Relaxed structures: P63/mcm Sc5Si3(0001) on P63/mmc Ru(0001)

1 cell of Sc5Si3(0001) on 9 of Ru(0001), with [2-1-10] along [11-20]; the film is strained by +2.7% and +2.7% in the plane and −1.1% along its normal. The learned potential PET-MAD placed the film on the substrate, for up to three pairs of terminations. DFT then relaxed up to 6 Å on each side of the interface, with the rest of the substrate held and the rest of the film rigid, and the same atoms of each slab alone.

The interface (54 Ru, 20 Sc and 12 Si atoms), relaxed in r2SCAN+rVV10:
86
Lattice="8.0975 0 0 -4.0488 7.0126 0 0 0 35.84" pbc="T T F"
Ru 0.001 1.557 6.78
Ru 2.7 1.557 6.78
Ru 5.399 1.557 6.78
Ru -1.349 3.895 6.78
Ru 1.35 3.895 6.78
Ru 4.05 3.895 6.78
Ru -2.698 6.232 6.78
Ru 0.001 6.232 6.78
Ru 2.7 6.232 6.78
Ru 1.35 0.779 8.832
Ru 4.049 0.779 8.832
Ru 6.748 0.779 8.832
Ru 0 3.117 8.832
Ru 2.699 3.117 8.832
Ru 5.399 3.117 8.832
Ru -1.349 5.455 8.832
Ru 1.35 5.455 8.832
Ru 4.049 5.455 8.832
Ru -0.001 1.557 10.984
Ru 2.699 1.557 10.984
Ru 5.398 1.557 10.984
Ru -1.35 3.895 10.984
Ru 1.349 3.895 10.984
Ru 4.048 3.895 10.984
Ru -2.7 6.232 10.984
Ru -0.001 6.232 10.984
Ru 2.699 6.232 10.984
Ru 1.376 0.752 13.144
Ru 4.081 0.759 13.136
Ru 6.78 0.768 13.14
Ru 0.041 3.097 13.142
Ru 2.73 3.092 13.139
Ru 5.435 3.104 13.139
Ru -1.316 5.437 13.14
Ru 1.38 5.436 13.14
Ru 4.078 5.44 13.133
Ru 2.707 1.521 15.239
Ru -1.303 3.894 15.24
Ru 4.068 3.888 15.224
Ru 0.019 6.225 15.221
Ru 2.694 6.247 15.236
Ru 0.017 1.552 15.258
Ru 5.402 1.561 15.251
Ru 1.381 3.893 15.256
Ru -2.685 6.208 15.257
Ru 1.312 0.731 17.347
Ru 6.749 0.838 17.344
Ru 2.798 3.033 17.314
Ru 5.44 3.197 17.309
Ru 3.96 5.434 17.3
Ru 4.049 0.742 17.364
Ru 0.091 3.077 17.353
Ru -1.29 5.449 17.375
Ru 1.332 5.481 17.369
Si 2.542 1.279 19.291
Si -1.05 3.876 19.28
Si 2.533 6.502 19.288
Sc 5.003 2.147 19.575
Sc 2.05 3.927 19.552
Sc -3.034 5.591 19.556
Sc -0.013 1.555 20.293
Sc -0.011 6.218 20.32
Si -2.458 6.657 22.049
Si 5.638 1.111 22.071
Sc 3.016 2.133 22.087
Sc -2.04 3.88 22.09
Si 0.833 3.89 22.058
Sc 3.03 5.639 22.087
Sc -0.013 1.552 23.428
Sc -0.015 6.222 23.433
Si 2.466 1.165 24.905
Sc 5.04 2.158 24.87
Si -0.913 3.892 24.908
Sc 2.034 3.892 24.868
Sc -3.056 5.63 24.87
Si 2.465 6.617 24.908
Sc -0.009 1.553 26.335
Sc -0.009 6.23 26.334
Sc 3.033 2.147 27.578
Sc -2.044 3.892 27.586
Sc 3.035 5.637 27.579
Si 0.816 3.893 27.848
Si 5.657 1.097 27.853
Si -2.444 6.686 27.854
Sc -0.008 1.564 29.136
Sc -0.008 6.229 29.134

The strained slab of P63/mcm Sc5Si3(0001) alone (20 Sc and 12 Si atoms), relaxed in r2SCAN+rVV10:
32
Lattice="8.0975 0 0 -4.0488 7.0126 0 0 0 23.04" pbc="T T F"
Si 2.522 1.241 6.607
Sc 5.104 2.074 6.609
Si -0.986 3.894 6.584
Sc 1.952 3.893 6.609
Sc -2.997 5.708 6.604
Si 2.525 6.543 6.585
Sc -0.001 1.557 7.688
Sc 0.008 6.227 7.687
Si 5.645 1.133 9.309
Sc 3.058 2.169 9.317
Sc -2.056 3.892 9.306
Si 0.867 3.891 9.31
Sc 3.059 5.614 9.306
Si -2.451 6.653 9.295
Sc 0 1.555 10.725
Sc 0.006 6.228 10.725
Sc 5.057 2.162 12.145
Sc 2.051 3.897 12.144
Sc -3.039 5.635 12.145
Si 2.483 1.17 12.181
Si -0.895 3.897 12.183
Si 2.482 6.622 12.183
Sc 0.008 1.558 13.611
Sc 0.008 6.235 13.609
Sc 3.05 2.152 14.854
Sc -2.027 3.896 14.861
Sc 3.052 5.642 14.854
Si 5.674 1.101 15.129
Si 0.833 3.898 15.123
Si -2.426 6.691 15.129
Sc 0.009 1.569 16.411
Sc 0.01 6.234 16.409

The interface (54 Ru, 20 Sc and 12 Si atoms), relaxed in r2SCAN+rVV10:
86
Lattice="8.0975 0 0 -4.0488 7.0126 0 0 0 35.84" pbc="T T F"
Ru 0.001 1.557 6.594
Ru 2.7 1.557 6.594
Ru 5.399 1.557 6.594
Ru -1.349 3.895 6.594
Ru 1.35 3.895 6.594
Ru 4.05 3.895 6.594
Ru -2.698 6.232 6.594
Ru 0.001 6.232 6.594
Ru 2.7 6.232 6.594
Ru 1.35 0.779 8.646
Ru 4.049 0.779 8.646
Ru 6.748 0.779 8.646
Ru 0 3.117 8.646
Ru 2.699 3.117 8.646
Ru 5.399 3.117 8.646
Ru -1.349 5.455 8.646
Ru 1.35 5.455 8.646
Ru 4.049 5.455 8.646
Ru -0.001 1.557 10.797
Ru 2.699 1.557 10.797
Ru 5.398 1.557 10.797
Ru -1.35 3.895 10.797
Ru 1.349 3.895 10.797
Ru 4.048 3.895 10.797
Ru -2.7 6.232 10.797
Ru -0.001 6.232 10.797
Ru 2.699 6.232 10.797
Ru 4.073 0.762 12.943
Ru 6.773 0.753 12.948
Ru 5.433 3.097 12.945
Ru 1.378 0.762 12.953
Ru 0.039 3.101 12.954
Ru 2.73 3.104 12.951
Ru -1.312 5.436 12.952
Ru 1.375 5.428 12.953
Ru 4.079 5.43 12.957
Ru 2.72 1.574 15.048
Ru -1.324 3.86 15.047
Ru 2.691 6.22 15.05
Ru 5.411 1.541 15.076
Ru -0.017 1.559 15.053
Ru 4.08 3.849 15.062
Ru 1.371 3.888 15.06
Ru -2.686 6.227 15.052
Ru 0.044 6.245 15.059
Ru 1.339 0.867 17.069
Ru -1.23 5.408 17.064
Ru 4.01 5.386 17.06
Ru 6.724 0.712 17.204
Ru 4.019 0.844 17.199
Ru 0.026 3.118 17.205
Ru 2.709 3.115 17.238
Ru 5.495 3.086 17.204
Ru 1.379 5.427 17.234
Sc -2.653 6.233 18.844
Si -1.098 4.147 19.244
Si 2.833 5.905 19.237
Si 2.31 1.664 19.26
Sc -0.682 1.572 19.614
Sc 4.357 3.314 19.593
Sc 0.344 6.831 19.601
Sc 1.345 3.925 20.605
Sc -2.899 6.213 21.154
Sc 3.301 1.548 22.273
Si 0.387 1.6 22.33
Sc -1.761 3.307 22.319
Si -0.275 5.818 22.289
Si 3.704 4.258 22.357
Sc 2.259 6.85 22.361
Sc 1.28 3.89 23.766
Sc -2.77 6.228 23.765
Si 2.183 1.526 25.183
Sc -0.759 1.557 25.168
Sc 4.318 3.295 25.166
Si -1.223 4.291 25.184
Si 2.877 5.858 25.18
Sc 0.275 6.822 25.166
Sc 1.281 3.893 26.549
Sc -2.771 6.225 26.792
Sc 3.275 1.527 27.835
Sc -1.769 3.34 27.844
Sc 2.328 6.804 27.836
Si 0.368 1.661 28.036
Si 3.672 4.214 28.042
Si -0.195 5.8 28.039
Sc 1.275 3.894 29.335

The strained slab of P63/mcm Sc5Si3(0001) alone (20 Sc and 12 Si atoms), relaxed in r2SCAN+rVV10:
32
Lattice="8.0975 0 0 -4.0488 7.0126 0 0 0 25.6" pbc="T T F"
Sc -2.756 6.223 7.192
Si 2.212 1.447 8.496
Si -1.284 4.302 8.474
Si 2.948 5.896 8.495
Sc -0.67 1.569 8.704
Sc 4.277 3.337 8.702
Sc 0.274 6.742 8.714
Sc 1.294 3.879 9.784
Sc -2.752 6.219 10.005
Sc 3.342 1.543 11.388
Si 0.41 1.57 11.365
Sc -1.758 3.285 11.385
Si 3.737 4.272 11.366
Si -0.254 5.814 11.372
Sc 2.306 6.828 11.387
Sc 1.296 3.881 12.808
Sc -2.754 6.22 12.807
Sc -0.743 1.548 14.21
Si 2.198 1.517 14.225
Sc 4.334 3.286 14.208
Si -1.207 4.282 14.226
Si 2.893 5.849 14.222
Sc 0.29 6.813 14.208
Sc 1.297 3.884 15.591
Sc -2.755 6.216 15.834
Sc 3.291 1.518 16.877
Sc -1.753 3.331 16.886
Sc 2.344 6.795 16.878
Si 0.384 1.652 17.078
Si 3.688 4.205 17.084
Si -0.179 5.791 17.081
Sc 1.291 3.885 18.377

The interface (54 Ru, 20 Sc and 12 Si atoms), relaxed in r2SCAN+rVV10:
86
Lattice="8.0975 0 0 -4.0488 7.0126 0 0 0 35.84" pbc="T T F"
Ru 0.001 1.557 6.945
Ru 2.7 1.557 6.945
Ru 5.399 1.557 6.945
Ru -1.349 3.895 6.945
Ru 1.35 3.895 6.945
Ru 4.05 3.895 6.945
Ru -2.698 6.232 6.945
Ru 0.001 6.232 6.945
Ru 2.7 6.232 6.945
Ru 1.35 0.779 8.997
Ru 4.049 0.779 8.997
Ru 6.748 0.779 8.997
Ru 0 3.117 8.997
Ru 2.699 3.117 8.997
Ru 5.399 3.117 8.997
Ru -1.349 5.455 8.997
Ru 1.35 5.455 8.997
Ru 4.049 5.455 8.997
Ru -0.001 1.557 11.149
Ru 2.699 1.557 11.149
Ru 5.398 1.557 11.149
Ru -1.35 3.895 11.149
Ru 1.349 3.895 11.149
Ru 4.048 3.895 11.149
Ru -2.7 6.232 11.149
Ru -0.001 6.232 11.149
Ru 2.699 6.232 11.149
Ru 1.375 0.766 13.328
Ru 4.053 0.777 13.29
Ru 6.784 0.775 13.283
Ru 0.025 3.082 13.287
Ru 2.725 3.086 13.284
Ru 5.42 3.101 13.305
Ru -1.34 5.447 13.285
Ru 1.376 5.442 13.299
Ru 4.089 5.452 13.296
Ru 5.41 1.469 15.36
Ru 1.357 3.791 15.353
Ru -1.264 3.932 15.351
Ru 3.982 3.939 15.355
Ru -0.075 6.279 15.369
Ru 2.789 6.286 15.355
Ru 2.711 1.534 15.513
Ru 0.021 1.567 15.519
Ru -2.707 6.226 15.508
Ru 5.4 3.12 17.173
Ru 1.371 5.431 17.18
Ru 6.725 0.767 17.536
Ru 2.712 3.154 17.522
Ru -1.307 5.419 17.534
Ru 1.354 0.764 17.655
Ru 4.018 0.777 17.959
Ru 0.044 3.052 17.988
Ru 4.095 5.491 18.06
Sc 5.4 3.129 19.369
Sc 1.365 5.464 19.381
Sc 7.52 0.787 20.212
Sc 2.322 2.473 20.191
Sc -1.721 6.129 20.199
Si 4.564 0.792 20.507
Si -0.248 3.564 20.503
Si 3.804 5.026 20.535
Sc 5.422 3.114 22.001
Sc 1.333 5.469 22.004
Sc 3.336 0.785 23.333
Sc 0.36 2.504 23.339
Sc 4.403 6.067 23.336
Si 6.273 0.786 23.415
Si 2.937 3.529 23.396
Si -1.106 5.045 23.419
Sc 5.402 3.122 24.837
Sc 1.353 5.459 24.837
Sc 7.431 0.785 26.23
Sc 2.365 2.535 26.233
Si 3.829 5.069 26.245
Sc -1.684 6.048 26.232
Si 4.503 0.784 26.252
Si -0.221 3.512 26.25
Sc 5.4 3.122 27.847
Sc 1.354 5.455 27.847
Sc 3.489 0.782 28.947
Si 6.426 0.783 28.934
Sc 0.285 2.634 28.943
Si 2.865 3.398 28.943
Si -1.181 5.175 28.939
Sc 4.337 5.952 28.935

The strained slab of P63/mcm Sc5Si3(0001) alone (20 Sc and 12 Si atoms), relaxed in r2SCAN+rVV10:
32
Lattice="8.0975 0 0 -4.0488 7.0126 0 0 0 23.04" pbc="T T F"
Sc 5.419 3.116 6.583
Sc 1.345 5.466 6.583
Si 4.528 0.777 7.834
Si -0.234 3.526 7.836
Si 3.817 5.044 7.834
Sc 7.367 0.769 8.166
Sc 2.393 2.578 8.187
Sc -1.66 5.981 8.166
Sc 5.401 3.109 9.39
Sc 1.35 5.449 9.39
Si 6.29 0.774 10.846
Si -1.117 5.051 10.845
Sc 3.353 0.776 10.883
Sc 0.352 2.509 10.882
Si 2.926 3.501 10.855
Sc 4.401 6.055 10.866
Sc 5.403 3.117 12.299
Sc 1.355 5.454 12.3
Si 4.504 0.779 13.715
Sc 7.432 0.78 13.693
Sc 2.366 2.53 13.696
Si -0.22 3.507 13.713
Si 3.83 5.063 13.708
Sc -1.683 6.043 13.694
Sc 5.401 3.117 15.31
Sc 1.355 5.45 15.31
Sc 3.49 0.777 16.41
Si 6.428 0.778 16.397
Sc 0.286 2.629 16.406
Si 2.866 3.393 16.406
Si -1.18 5.17 16.402
Sc 4.338 5.947 16.398
